Relaxed point defects in CaLaMgTaO6 (P21)

Each is one defect in a periodic cell, named by the atoms that it adds and removes. Nearby atoms may have rearranged, and its site needn't be the most stable one. Unless it was free, the lattice is the bulk crystal's, which may come from another functional.

Mg in place of one O atom (Ca8La8Mg9O47Ta8, charge +4), loosely relaxed in r2SCAN+rVV10:
80
Lattice="-11.0563 0 0.0076 -5.5159 5.6171 -7.8671 -5.5159 -5.6171 -7.8671" pbc="T T T"
O -13.62 -1.126 -14.029
Ta -20.745 -0.07 -13.96
Ta -15.23 0.004 -13.892
O -11.315 1.003 -13.505
O -16.395 -1.557 -13.419
O -16.765 1.168 -13.43
La -18.006 -0.264 -11.959
O -9.386 -0.109 -11.952
O -18.45 -2.667 -11.807
O -12.818 -2.633 -11.777
La -12.509 -0.161 -11.769
O -14.878 0.183 -11.801
La -9.738 2.423 -11.812
O -18.267 2.712 -11.688
O -10.845 -1.668 -10.191
O -16.511 -1.417 -10.218
O -11.286 1.2 -10.218
O -10.816 3.9 -10.182
Ta -6.947 -2.751 -9.787
Mg -9.708 -0.051 -9.803
Ta -12.401 2.783 -9.796
Ta -7.04 2.954 -9.794
Ta -12.405 -2.779 -9.73
Mg -15.092 -0.036 -9.702
O -14.024 -3.848 -9.579
O -8.472 1.668 -9.591
O -14.134 1.787 -9.595
O -8.465 -3.954 -9.548
O -8.072 -1.178 -9.535
O -13.469 -1.128 -9.486
O -7.999 4.442 -9.268
O -5.996 2.125 -8.436
Ca -15.043 3.586 -8.449
O -15.68 -5.516 -7.973
Ca -12.46 -5.353 -7.929
O -11.933 -3.003 -7.894
O -6.439 -2.878 -7.932
Ca -15.172 -2.738 -7.872
Ca -9.634 -2.562 -7.925
O -10.188 -0.172 -7.864
O -12.027 2.613 -7.938
Ca -9.738 3.015 -7.894
O -10.194 5.425 -7.852
Ca -7.006 -5.238 -7.759
Ca -6.995 -0.018 -7.845
Ca -12.498 0.223 -7.791
O -15.648 -0.149 -7.723
Mg -15.86 1.846 -6.98
O -8.504 1.615 -6.416
O -13.589 4.515 -6.352
O -8.604 -3.994 -6.283
O -13.545 -1.266 -6.162
O -8.134 -1.183 -6.158
O -14.123 1.487 -6.184
O -14.14 -4.048 -6.149
O -5.155 3.701 -6.107
Mg -6.926 -2.849 -5.963
Ta -9.657 0.062 -6.045
Mg -12.516 2.797 -5.999
Mg -12.398 -2.868 -5.944
Mg -7.033 2.818 -5.852
Ta -15.106 -0.299 -5.813
O -11.22 1.236 -5.608
O -5.272 -1.747 -5.537
O -10.861 -1.501 -5.525
O -5.718 1.063 -5.522
La -9.62 -2.909 -4.108
La -12.29 -0.093 -3.994
O -9.252 0.223 -4.041
O -7.279 -2.793 -3.939
La -6.911 -0.217 -3.915
O -3.669 -0.026 -3.919
La -4.225 2.592 -3.921
La -9.723 2.746 -3.95
O -11.246 1.402 -2.455
O -10.907 -1.582 -2.397
O -5.767 1.227 -2.363
Mg -9.677 0.224 -2.073
Mg -4.17 -0.004 -1.914
O -7.945 -1.093 -1.789

Mg in place of one O atom (Ca8La8Mg9O47Ta8, charge -2, atomic moments summing to 1.5 μB), loosely relaxed in r2SCAN+rVV10:
80
Lattice="-11.0563 0 0.0076 -5.5159 5.6171 -7.8671 -5.5159 -5.6171 -7.8671" pbc="T T T"
O -13.456 -0.97 -13.995
Ta -20.669 -0.062 -13.915
Ta -15.152 0.238 -13.741
O -16.278 -1.506 -13.437
O -11.188 1.118 -13.44
O -16.862 1.213 -13.365
La -12.346 -0.216 -11.854
O -9.244 -0.118 -11.936
O -18.305 -2.682 -11.782
O -12.928 -2.745 -11.812
O -14.679 0.139 -11.754
La -9.657 2.519 -11.766
La -17.903 -0.139 -11.701
La -15.309 2.588 -11.694
O -12.782 2.827 -11.687
O -10.857 -1.729 -10.302
O -16.321 -1.653 -10.19
O -16.74 1.224 -10.193
O -11.126 1.174 -10.136
Mg -9.577 -0.31 -10.005
Ta -17.895 -2.821 -9.754
Ta -12.445 -2.842 -9.805
Mg -15.151 -0.001 -9.781
Ta -7.203 2.68 -9.726
Ta -12.374 2.827 -9.718
O -8.437 -3.917 -9.609
O -13.988 -3.988 -9.516
O -13.488 -1.199 -9.499
O -7.964 -1.266 -9.43
O -13.887 1.636 -9.38
O -13.478 4.388 -9.415
Mg -9.814 1.557 -8.504
Ca -15.324 3.01 -8.022
O -10.164 -5.319 -7.852
Ca -6.894 -5.347 -7.854
O -6.306 -2.989 -7.912
O -11.963 -2.948 -7.939
Ca -9.647 -2.74 -7.937
Ca -15.078 -2.571 -7.905
O -10.166 -0.275 -7.895
O -15.666 -0.211 -7.85
Ca -6.898 0.239 -7.88
O -11.566 2.54 -7.922
O -6.457 2.556 -7.872
O -15.698 5.412 -7.878
Ca -12.453 -5.307 -7.794
Ca -12.527 0.187 -7.84
Ca -9.429 3.793 -7.622
O -8.788 1.678 -6.44
O -14.094 -4.024 -6.296
O -8.477 -3.849 -6.271
O -13.608 -1.152 -6.272
O -14.088 1.622 -6.323
O -13.566 4.45 -6.327
O -7.993 -1.047 -6.175
Ta -9.66 -0.059 -5.959
Ta -15.174 -0.012 -6.003
Mg -12.359 2.816 -6.003
Mg -6.923 2.805 -5.986
Mg -12.453 -2.791 -5.946
Mg -6.835 -2.795 -5.946
O -10.799 -1.615 -5.561
O -5.715 1.14 -5.563
O -5.261 3.961 -5.613
O -5.261 -1.577 -5.513
O -11.261 1.096 -5.518
O -9.191 0.087 -3.994
O -3.677 0.136 -4.018
La -9.78 2.617 -4.011
La -4.097 2.592 -4.046
O -12.899 -2.632 -3.932
La -6.812 -0.246 -3.947
La -12.362 -0.297 -3.803
O -11.219 1.234 -2.354
O -5.747 1.247 -2.419
O -10.853 -1.654 -2.315
O -5.365 -1.553 -2.34
Mg -4.13 0.07 -1.961
Mg -9.656 -0.035 -1.937
O -2.473 -1.041 -1.555

Mg in place of one O atom (Ca8La8Mg9O47Ta8, charge -4), loosely relaxed in r2SCAN+rVV10:
80
Lattice="-11.0563 0 0.0076 -5.5159 5.6171 -7.8671 -5.5159 -5.6171 -7.8671" pbc="T T T"
O -13.429 -0.977 -13.98
Ta -20.678 -0.071 -13.917
Ta -15.152 0.273 -13.723
O -16.295 -1.506 -13.405
O -11.207 1.095 -13.447
O -16.936 1.186 -13.395
La -12.363 -0.254 -11.852
O -9.259 -0.136 -11.935
O -12.914 -2.778 -11.831
O -18.321 -2.677 -11.778
La -15.263 2.527 -11.754
La -9.706 2.502 -11.762
La -17.899 -0.14 -11.709
O -14.652 0.106 -11.73
O -12.733 2.839 -11.699
O -10.828 -1.746 -10.277
O -16.311 -1.664 -10.199
O -16.748 1.204 -10.206
O -16.371 3.946 -10.195
O -11.128 1.155 -10.115
Mg -9.568 -0.303 -9.988
Ta -17.884 -2.819 -9.753
Ta -12.449 -2.841 -9.819
Mg -15.149 -0.003 -9.782
Ta -7.21 2.686 -9.724
Ta -12.364 2.832 -9.716
O -8.436 -3.902 -9.601
O -14.007 -3.99 -9.515
O -13.493 -1.195 -9.484
O -7.949 -1.267 -9.416
O -13.887 1.634 -9.395
O -13.476 4.405 -9.41
Mg -9.777 1.586 -8.503
Ca -15.311 3.016 -8.057
O -10.193 -5.272 -7.866
O -6.27 -2.984 -7.914
O -11.995 -2.934 -7.929
Ca -9.688 -2.72 -7.937
Ca -15.048 -2.546 -7.918
O -10.158 -0.265 -7.914
O -15.662 -0.209 -7.853
Ca -6.896 0.249 -7.877
O -11.558 2.536 -7.906
O -6.436 2.553 -7.887
O -15.713 5.401 -7.882
Ca -12.457 -5.278 -7.799
Ca -6.909 -5.325 -7.818
Ca -12.496 0.199 -7.841
Ca -9.473 3.847 -7.584
O -8.778 1.701 -6.497
O -14.134 -4.012 -6.303
O -8.454 -3.832 -6.312
O -13.601 -1.145 -6.278
O -14.095 1.636 -6.332
O -13.565 4.457 -6.334
O -7.96 -1.027 -6.163
Mg -6.827 -2.781 -5.952
Ta -9.652 -0.056 -5.955
Ta -15.17 -0.007 -5.996
Mg -12.362 2.817 -6.001
Mg -6.93 2.803 -6.006
Mg -12.469 -2.793 -5.94
O -5.715 1.142 -5.565
O -5.248 3.936 -5.626
O -10.827 -1.621 -5.548
O -5.249 -1.57 -5.519
O -11.289 1.088 -5.517
O -9.184 0.059 -3.963
O -3.665 0.147 -4.01
La -9.778 2.573 -4.048
La -4.101 2.586 -4.041
O -12.956 -2.669 -3.913
La -6.825 -0.243 -3.934
La -12.334 -0.346 -3.787
O -11.226 1.227 -2.358
O -5.743 1.244 -2.413
O -5.361 -1.531 -2.316
Mg -9.659 -0.049 -1.939
Mg -4.119 0.078 -1.947
O -2.449 -1.003 -1.517

Mg in place of one O atom (Ca8La8Mg9O47Ta8, charge +3, atomic moments summing to 0.4 μB), loosely relaxed in r2SCAN+rVV10:
80
Lattice="-11.0563 0 0.0076 -5.5159 5.6171 -7.8671 -5.5159 -5.6171 -7.8671" pbc="T T T"
O -13.473 -1.114 -14.168
Ta -20.728 -0.01 -13.913
Ta -15.175 0 -13.849
O -11.258 1.158 -13.499
O -16.305 -1.57 -13.407
O -16.736 1.151 -13.402
La -17.94 -0.225 -11.874
O -9.318 -0.005 -11.947
O -14.7 0.102 -11.869
La -9.813 2.58 -11.879
O -18.384 -2.674 -11.789
La -12.364 -0.222 -11.796
La -15.121 2.634 -11.834
O -12.93 -2.712 -11.667
O -11.215 1.226 -10.252
O -10.885 -1.657 -10.19
O -16.399 -1.574 -10.237
O -16.802 1.203 -10.174
O -16.387 3.905 -10.226
O -10.769 3.945 -10.137
Ta -17.971 2.717 -9.959
Ta -6.901 -2.701 -9.81
Mg -15.158 0.004 -9.795
Mg -9.684 -0.009 -9.796
Ta -12.445 -2.825 -9.679
Ta -12.352 2.781 -9.744
O -8.025 -1.128 -9.58
O -13.932 1.624 -9.566
O -8.476 -3.894 -9.516
O -8.451 1.664 -9.48
O -13.509 4.382 -9.474
O -14.009 -3.993 -9.433
O -13.546 -1.222 -9.42
O -7.711 4.34 -9.097
Ca -12.426 -5.393 -7.886
O -11.892 -3.008 -7.864
O -6.436 -2.73 -7.921
Ca -15.129 -2.515 -7.894
Ca -9.645 -2.526 -7.904
Ca -6.943 0.076 -7.867
O -11.942 2.602 -7.885
Ca -14.786 2.967 -7.891
Ca -9.602 3.041 -7.894
O -15.955 5.298 -7.858
Ca -7.199 -4.86 -7.848
O -10.182 -0.181 -7.829
O -15.681 -0.119 -7.821
Ca -12.491 0.193 -7.828
O -10.095 5.46 -7.84
Mg -6.381 4.064 -7.504
O -14.129 -4.054 -6.315
O -8.593 -3.939 -6.251
O -8.566 1.623 -6.274
O -13.642 4.462 -6.322
O -13.635 -1.18 -6.221
O -8.102 -1.128 -6.181
O -14.05 1.586 -6.198
Mg -12.423 -2.81 -5.967
Ta -15.177 -0.009 -5.971
Ta -9.674 -0.002 -5.989
Mg -6.906 -2.736 -5.928
Mg -12.395 2.793 -5.937
O -5.379 3.904 -5.703
Mg -7.005 2.589 -5.62
O -10.846 -1.559 -5.487
O -5.295 -1.568 -5.528
O -5.708 1.135 -5.492
O -11.217 1.188 -5.51
O -9.249 0.1 -3.953
O -12.953 -2.719 -3.921
O -7.244 -2.704 -3.893
La -6.886 -0.227 -3.866
La -12.357 -0.141 -3.943
O -3.658 0.079 -3.937
La -9.753 2.574 -3.879
La -4.193 2.601 -3.925
O -5.761 1.22 -2.331
O -11.303 1.29 -2.297
Mg -9.711 -0.031 -1.892
Mg -4.143 0.02 -1.921

Mg in place of one O atom (Ca8La8Mg9O47Ta8, charge +1, atomic moments summing to 0.7 μB), loosely relaxed in r2SCAN+rVV10:
80
Lattice="-11.0563 0 0.0076 -5.5159 5.6171 -7.8671 -5.5159 -5.6171 -7.8671" pbc="T T T"
O -13.466 -1.07 -14.186
Ta -20.736 -0.015 -13.905
Ta -15.175 -0.012 -13.86
O -11.245 1.169 -13.472
O -16.303 -1.579 -13.411
O -16.738 1.135 -13.439
O -9.299 -0.006 -11.935
O -14.701 0.079 -11.876
O -18.388 -2.61 -11.776
La -12.363 -0.224 -11.816
La -17.943 -0.138 -11.83
La -15.184 2.617 -11.815
La -9.687 2.561 -11.814
O -12.934 -2.718 -11.686
O -11.261 1.205 -10.258
O -10.878 -1.663 -10.194
O -16.383 -1.579 -10.222
O -16.758 1.201 -10.181
O -10.799 3.95 -10.159
Ta -6.899 -2.682 -9.798
Mg -15.153 -0.007 -9.785
Mg -9.689 0.005 -9.802
Ta -6.867 2.718 -9.784
Ta -12.439 -2.832 -9.698
Ta -12.357 2.774 -9.741
O -8.588 1.696 -9.624
O -8.495 -3.853 -9.51
O -8.007 -1.1 -9.539
O -13.932 1.609 -9.541
O -14.008 -3.995 -9.436
O -13.535 -1.228 -9.412
O -13.504 4.384 -9.449
O -7.808 4.438 -9.249
Ca -12.433 -5.4 -7.866
Ca -7.204 -4.884 -7.881
O -11.892 -3.013 -7.876
O -6.418 -2.769 -7.914
Ca -15.127 -2.525 -7.881
Ca -9.64 -2.503 -7.882
Ca -6.935 0.209 -7.872
O -11.909 2.593 -7.886
Ca -14.865 2.95 -7.933
Ca -9.55 3.021 -7.926
O -10.184 -0.157 -7.833
O -15.681 -0.148 -7.806
Ca -12.494 0.212 -7.813
O -15.967 5.333 -7.848
O -10.112 5.444 -7.847
Mg -6.363 4.019 -7.491
O -14.115 -4.066 -6.334
O -8.595 -3.941 -6.269
O -13.66 4.45 -6.334
O -13.625 -1.182 -6.231
O -8.076 -1.088 -6.197
O -14.078 1.598 -6.217
O -8.648 1.664 -6.2
Mg -12.427 -2.83 -5.958
Ta -15.173 -0.025 -5.955
Ta -9.684 0.001 -5.98
Mg -6.893 -2.736 -5.917
Mg -12.41 2.792 -5.932
Mg -7.001 2.568 -5.665
O -10.809 -1.596 -5.553
O -5.379 3.95 -5.627
O -5.275 -1.58 -5.494
O -11.265 1.143 -5.491
O -5.703 1.118 -5.458
O -12.894 -2.776 -3.956
O -9.24 0.102 -3.957
O -7.3 -2.699 -3.883
La -12.333 -0.296 -3.883
La -6.879 -0.247 -3.869
O -3.641 0.086 -3.937
La -9.771 2.556 -3.899
La -4.176 2.593 -3.927
O -10.808 -1.654 -2.454
O -5.753 1.213 -2.334
O -11.314 1.298 -2.305
Mg -9.709 -0.033 -1.892
Mg -4.106 -0.005 -1.921

Mg in place of one O atom (Ca8La8Mg9O47Ta8, charge -1, atomic moments summing to 2.1 μB), loosely relaxed in r2SCAN+rVV10:
80
Lattice="-11.0563 0 0.0076 -5.5159 5.6171 -7.8671 -5.5159 -5.6171 -7.8671" pbc="T T T"
O -13.468 -0.976 -13.999
Ta -20.669 -0.053 -13.912
Ta -15.149 0.235 -13.739
O -10.769 -1.629 -13.44
O -16.283 -1.502 -13.432
O -11.186 1.128 -13.438
O -16.849 1.219 -13.364
O -9.199 -0.028 -11.916
O -12.931 -2.75 -11.813
O -18.306 -2.688 -11.787
La -12.354 -0.214 -11.845
O -14.692 0.144 -11.752
La -9.678 2.552 -11.817
La -17.875 -0.174 -11.744
La -15.289 2.594 -11.709
O -12.771 2.83 -11.686
O -10.863 -1.734 -10.32
O -16.327 -1.652 -10.197
O -16.768 1.222 -10.187
O -11.12 1.176 -10.136
Mg -9.597 -0.325 -10.013
Ta -12.449 -2.846 -9.806
Ta -6.842 -2.818 -9.76
Mg -15.159 -0.001 -9.778
Ta -7.139 2.714 -9.723
Ta -12.377 2.825 -9.72
O -8.446 -3.904 -9.605
O -13.994 -3.99 -9.523
O -13.494 -1.203 -9.503
O -7.937 -1.218 -9.479
O -13.889 1.637 -9.382
O -13.474 4.388 -9.42
Mg -9.864 1.526 -8.491
Ca -15.294 3.014 -7.998
O -11.964 -2.953 -7.941
O -6.321 -2.988 -7.916
Ca -9.654 -2.744 -7.923
Ca -15.085 -2.574 -7.911
O -10.171 -0.301 -7.894
Ca -6.895 0.258 -7.862
O -11.561 2.539 -7.921
O -6.443 2.592 -7.856
O -15.694 5.417 -7.872
O -10.155 -5.353 -7.844
Ca -12.452 -5.315 -7.805
Ca -6.894 -5.348 -7.84
O -15.668 -0.208 -7.85
Ca -12.545 0.173 -7.841
Ca -9.426 3.767 -7.626
O -8.789 1.672 -6.456
O -14.096 -4.022 -6.3
O -8.481 -3.849 -6.261
O -13.616 -1.159 -6.261
O -14.083 1.616 -6.319
O -13.57 4.449 -6.313
O -7.999 -1.052 -6.183
Ta -9.663 -0.066 -5.96
Ta -15.176 -0.009 -6.006
Mg -12.359 2.807 -6.002
Mg -6.91 2.814 -5.968
Mg -12.454 -2.796 -5.949
Mg -6.842 -2.79 -5.95
O -10.804 -1.614 -5.557
O -5.711 1.145 -5.564
O -5.273 -1.571 -5.518
O -11.257 1.094 -5.52
O -9.192 0.085 -4.005
O -3.68 0.122 -4.014
La -9.775 2.612 -4.003
La -4.094 2.577 -4.036
O -12.912 -2.659 -3.929
La -6.814 -0.237 -3.945
La -12.364 -0.293 -3.826
O -11.228 1.237 -2.36
O -5.75 1.235 -2.409
O -10.85 -1.656 -2.319
O -5.337 -1.579 -2.327
Mg -4.13 0.068 -1.958
Mg -9.659 -0.032 -1.936
O -2.479 -1.064 -1.55

Mg in place of one La atom (Ca8La7Mg9O48Ta8, charge -1), loosely relaxed in r2SCAN+rVV10:
80
Lattice="-11.0563 0 0.0076 -5.5159 5.6171 -7.8671 -5.5159 -5.6171 -7.8671" pbc="T T T"
O -19.116 -1.13 -14.098
O -13.595 -1.128 -14.077
Ta -15.189 -0.004 -13.858
Ta -20.692 0.013 -13.841
O -16.316 -1.619 -13.37
O -10.806 -1.554 -13.376
O -16.773 1.138 -13.39
O -11.211 1.177 -13.389
O -18.393 -2.675 -11.755
O -12.889 -2.701 -11.757
La -17.879 -0.269 -11.763
La -12.389 -0.182 -11.792
O -14.756 0.125 -11.831
O -9.181 0.108 -11.845
La -15.251 2.612 -11.783
La -9.597 2.636 -11.802
O -16.35 -1.721 -10.168
O -10.865 -1.632 -10.204
O -16.826 1.223 -10.225
O -11.231 1.252 -10.246
O -16.203 3.851 -9.977
Ta -6.898 -2.884 -9.75
Ta -12.427 -2.812 -9.758
Mg -15.187 -0.003 -9.773
Mg -9.633 0.011 -9.81
Ta -12.387 2.816 -9.726
Ta -6.855 2.917 -9.744
O -8.437 1.709 -9.597
O -14.043 -3.933 -9.536
O -13.5 -1.181 -9.463
O -7.961 -1.208 -9.493
O -13.959 1.667 -9.482
O -13.445 4.452 -9.45
O -8.526 -3.909 -9.449
O -7.993 4.429 -9.32
O -11.922 -3.024 -7.916
O -6.332 -3.034 -7.912
Ca -15.092 -2.53 -7.874
Ca -9.614 -2.541 -7.851
O -10.144 -0.123 -7.855
Ca -6.962 0.264 -7.913
O -11.839 2.608 -7.888
O -6.411 2.601 -7.869
Ca -15.152 3.072 -7.914
Ca -9.533 3.059 -7.899
Ca -12.489 -5.358 -7.819
Ca -6.949 -5.364 -7.79
O -15.734 -0.174 -7.817
Ca -12.469 0.261 -7.843
O -10.204 5.427 -7.826
O -15.684 5.497 -7.823
O -8.557 -4.014 -6.268
O -13.62 -1.161 -6.345
O -14.099 1.644 -6.332
O -14.08 -3.966 -6.199
O -8.02 -1.079 -6.247
O -8.652 1.644 -6.194
Ta -15.126 0.015 -5.981
Ta -9.704 -0.041 -5.975
Mg -6.878 -2.791 -5.943
Mg -12.394 -2.747 -5.933
Mg -12.424 2.762 -5.936
Mg -6.907 2.796 -5.922
O -10.643 -1.747 -5.714
O -5.252 -1.554 -5.464
O -5.649 1.18 -5.474
O -11.372 0.957 -5.444
La -6.859 -0.219 -3.951
Mg -12.478 -0.056 -3.971
O -9.222 0.014 -3.973
O -3.459 0.137 -4.002
O -7.359 -2.702 -3.877
O -12.731 -2.363 -3.861
La -9.74 2.519 -3.936
La -4.166 2.595 -3.93
O -11.444 1.083 -2.467
O -5.294 -1.634 -2.364
O -5.735 1.236 -2.387
Mg -9.708 -0.018 -1.935
Mg -4.088 0.006 -1.934

Mg in place of one Ta atom (Ca8La8Mg9O48Ta7, charge -3), loosely relaxed in r2SCAN+rVV10:
80
Lattice="-11.0563 0 0.0076 -5.5159 5.6171 -7.8671 -5.5159 -5.6171 -7.8671" pbc="T T T"
O -19.117 -1.123 -14.079
O -13.602 -1.115 -14.098
Ta -20.702 0.001 -13.855
Ta -15.192 -0.001 -13.865
O -10.823 -1.56 -13.366
O -16.769 1.141 -13.427
O -11.19 1.18 -13.363
O -16.35 -1.558 -13.335
O -9.218 0.062 -11.851
La -12.38 -0.188 -11.815
O -14.724 0.067 -11.835
O -18.374 -2.677 -11.725
O -12.905 -2.68 -11.741
La -17.896 -0.118 -11.697
La -15.343 2.564 -11.7
La -9.553 2.585 -11.677
O -10.858 -1.643 -10.216
O -16.751 1.149 -10.18
O -11.318 1.211 -10.205
O -16.348 -1.699 -10.121
Mg -15.182 -0.015 -9.761
Mg -9.673 0.003 -9.774
Mg -6.888 2.804 -9.792
Ta -12.424 -2.804 -9.739
Ta -6.899 -2.825 -9.709
Ta -12.415 2.821 -9.704
O -8.551 1.624 -9.58
O -14.015 -3.926 -9.471
O -8.526 -3.9 -9.508
O -13.467 4.468 -9.453
O -13.497 -1.176 -9.417
O -7.984 -1.202 -9.447
O -13.992 1.677 -9.439
Ca -6.977 0.467 -8.024
Ca -15.36 3.028 -7.998
Ca -9.352 3.091 -8.033
O -6.39 -3.065 -7.875
O -11.865 -3.011 -7.905
Ca -15.161 -2.549 -7.869
O -11.819 2.648 -7.888
Ca -12.496 -5.369 -7.807
Ca -9.564 -2.544 -7.84
O -15.75 -0.19 -7.818
O -10.218 -0.215 -7.832
Ca -12.496 0.309 -7.81
O -6.492 2.696 -7.848
O -15.7 5.434 -7.83
O -10.2 5.437 -7.839
O -14.093 -4.005 -6.311
O -13.615 -1.125 -6.274
O -8.055 -1.091 -6.254
O -14.124 1.644 -6.304
O -8.592 -3.992 -6.244
O -8.637 1.66 -6.238
Mg -12.421 -2.807 -5.96
Ta -15.2 0.008 -5.987
Ta -9.671 0.007 -6
Mg -6.916 2.814 -5.951
Mg -6.897 -2.83 -5.923
Mg -12.425 2.824 -5.943
O -10.772 -1.606 -5.533
O -5.265 -1.585 -5.484
O -11.274 1.124 -5.514
O -5.701 1.183 -5.502
O -12.822 -2.75 -3.986
La -6.849 -0.251 -3.963
O -9.2 0.137 -3.983
O -3.683 0.152 -4.003
La -4.157 2.612 -3.951
O -7.406 -2.707 -3.861
La -9.754 2.591 -3.943
La -12.385 -0.372 -3.815
O -5.352 -1.636 -2.367
O -5.771 1.236 -2.379
O -10.779 -1.626 -2.317
O -11.294 1.21 -2.331
Mg -9.65 -0.015 -1.924
Mg -4.149 0.014 -1.944
O -2.538 -1.125 -1.718
Ca -1.426 0.04 -0.111

Mg in place of one Ta atom (Ca8La8Mg9O48Ta7, charge -2, atomic moments summing to 0.9 μB), loosely relaxed in r2SCAN+rVV10:
80
Lattice="-11.0563 0 0.0076 -5.5159 5.6171 -7.8671 -5.5159 -5.6171 -7.8671" pbc="T T T"
O -19.126 -1.131 -14.092
O -13.598 -1.121 -14.115
Ta -20.703 -0.002 -13.853
Ta -15.195 -0.003 -13.863
O -10.827 -1.568 -13.376
O -16.767 1.142 -13.417
O -11.201 1.176 -13.377
O -16.344 -1.566 -13.345
O -9.217 0.063 -11.853
La -12.382 -0.18 -11.808
O -14.732 0.066 -11.834
O -18.378 -2.679 -11.73
O -12.907 -2.681 -11.737
La -17.898 -0.133 -11.694
La -15.308 2.57 -11.704
La -9.582 2.579 -11.702
O -10.859 -1.644 -10.217
O -16.75 1.157 -10.156
O -11.305 1.216 -10.211
O -16.351 -1.694 -10.127
Mg -15.178 -0.018 -9.759
Mg -9.672 0.002 -9.778
Mg -17.941 2.772 -9.846
Ta -12.422 -2.806 -9.734
Ta -6.897 -2.821 -9.724
Ta -12.408 2.82 -9.716
O -14.011 -3.934 -9.475
O -8.51 -3.923 -9.495
O -8.533 1.625 -9.548
O -13.499 -1.18 -9.42
O -7.994 -1.209 -9.45
O -13.982 1.673 -9.445
O -13.478 4.454 -9.441
Ca -7.019 0.401 -8.014
Ca -15.274 3.068 -8.019
Ca -9.45 3.065 -8.013
Ca -6.946 -5.457 -7.915
O -11.866 -3.014 -7.903
O -6.389 -3.044 -7.88
Ca -15.155 -2.555 -7.877
O -11.832 2.64 -7.89
O -6.522 2.737 -7.863
Ca -12.498 -5.368 -7.807
Ca -9.57 -2.554 -7.841
O -15.762 -0.189 -7.817
O -10.211 -0.216 -7.831
Ca -12.487 0.296 -7.82
O -15.713 5.431 -7.83
O -10.202 5.438 -7.836
O -14.1 -4.003 -6.307
O -13.609 -1.12 -6.277
O -8.047 -1.086 -6.266
O -14.128 1.649 -6.31
O -8.625 1.657 -6.253
O -8.583 -3.998 -6.243
Mg -12.422 -2.81 -5.959
Ta -15.186 0.006 -5.997
Ta -9.67 0.005 -5.999
Mg -6.896 -2.816 -5.923
Mg -12.427 2.82 -5.941
Mg -6.942 2.826 -5.903
O -5.713 1.2 -5.564
O -10.771 -1.606 -5.528
O -5.265 -1.575 -5.483
O -11.271 1.123 -5.517
O -12.843 -2.736 -3.986
La -6.849 -0.247 -3.963
O -9.198 0.133 -3.985
O -3.684 0.134 -3.989
La -4.148 2.621 -3.953
O -7.387 -2.696 -3.865
La -9.755 2.591 -3.936
La -12.355 -0.356 -3.832
O -5.762 1.237 -2.387
O -10.789 -1.64 -2.321
O -5.337 -1.634 -2.347
O -11.293 1.212 -2.329
Mg -9.657 -0.015 -1.926
Mg -4.152 0.015 -1.923
O -2.496 -1.159 -1.63

Ta in place of one O atom (Ca8La8Mg8O47Ta9, charge +1), loosely relaxed in r2SCAN+rVV10:
80
Lattice="-11.0563 0 0.0076 -5.5159 5.6171 -7.8671 -5.5159 -5.6171 -7.8671" pbc="T T T"
O -19.114 -1.156 -14.07
Ta -20.737 -0.015 -13.899
Ta -15.219 -0.023 -13.825
O -11.27 1.162 -13.544
O -16.297 -1.609 -13.399
O -16.785 1.108 -13.42
O -14.674 0.047 -11.882
O -9.347 -0.005 -11.923
O -18.399 -2.664 -11.756
O -12.849 -2.694 -11.759
La -17.976 -0.193 -11.822
La -12.348 -0.217 -11.838
La -15.211 2.611 -11.772
La -9.663 2.581 -11.808
O -11.248 1.201 -10.269
O -10.851 -1.662 -10.188
O -16.376 -1.607 -10.216
O -16.719 1.137 -10.238
O -10.777 3.935 -10.158
Ta -6.896 -2.721 -9.801
Mg -15.139 -0.023 -9.794
Mg -9.692 -0.015 -9.78
Ta -12.415 -2.821 -9.729
Ta -6.895 2.59 -9.728
Ta -12.343 2.772 -9.749
O -7.992 -1.102 -9.557
O -13.997 -3.966 -9.516
O -8.528 -3.826 -9.513
O -13.514 -1.219 -9.46
O -13.927 1.611 -9.541
O -8.577 1.637 -9.538
O -13.451 4.398 -9.497
O -7.895 4.502 -9.349
Ta -6.347 4.206 -8.003
O -11.927 -3.009 -7.886
O -6.456 -2.703 -7.888
Ca -15.129 -2.553 -7.901
Ca -9.688 -2.488 -7.866
O -11.926 2.588 -7.877
Ca -9.544 3.045 -7.881
O -15.569 5.273 -7.923
Ca -12.473 -5.396 -7.841
O -15.628 -0.188 -7.812
O -10.211 -0.178 -7.811
Ca -6.871 0.014 -7.827
Ca -12.511 0.203 -7.814
Ca -14.754 2.938 -7.841
O -10.132 5.505 -7.834
Ca -7.427 -4.761 -7.714
O -7.977 4.58 -6.42
O -14.128 -4.042 -6.306
O -8.704 -3.85 -6.151
O -13.618 -1.194 -6.207
O -8.076 -1.063 -6.169
O -14.048 1.57 -6.172
O -8.695 1.674 -6.134
Ta -9.709 0.003 -5.959
Mg -12.428 -2.831 -5.936
Mg -6.913 -2.711 -5.866
Ta -15.163 -0.038 -5.948
Mg -6.977 2.622 -5.853
Mg -12.386 2.772 -5.897
O -5.37 3.948 -5.814
O -10.814 -1.611 -5.506
O -5.284 -1.58 -5.475
O -5.704 1.117 -5.524
O -11.275 1.125 -5.449
La -4.198 2.595 -3.964
O -12.871 -2.753 -3.923
O -7.317 -2.708 -3.874
La -6.871 -0.232 -3.889
O -9.257 0.049 -3.937
O -3.675 0.091 -3.936
La -9.713 2.565 -3.888
La -12.381 -0.283 -3.827
O -5.75 1.224 -2.361
O -11.288 1.295 -2.262
O -10.939 -1.592 -2.235
Mg -9.631 -0.019 -1.948
Mg -4.133 0.012 -1.918
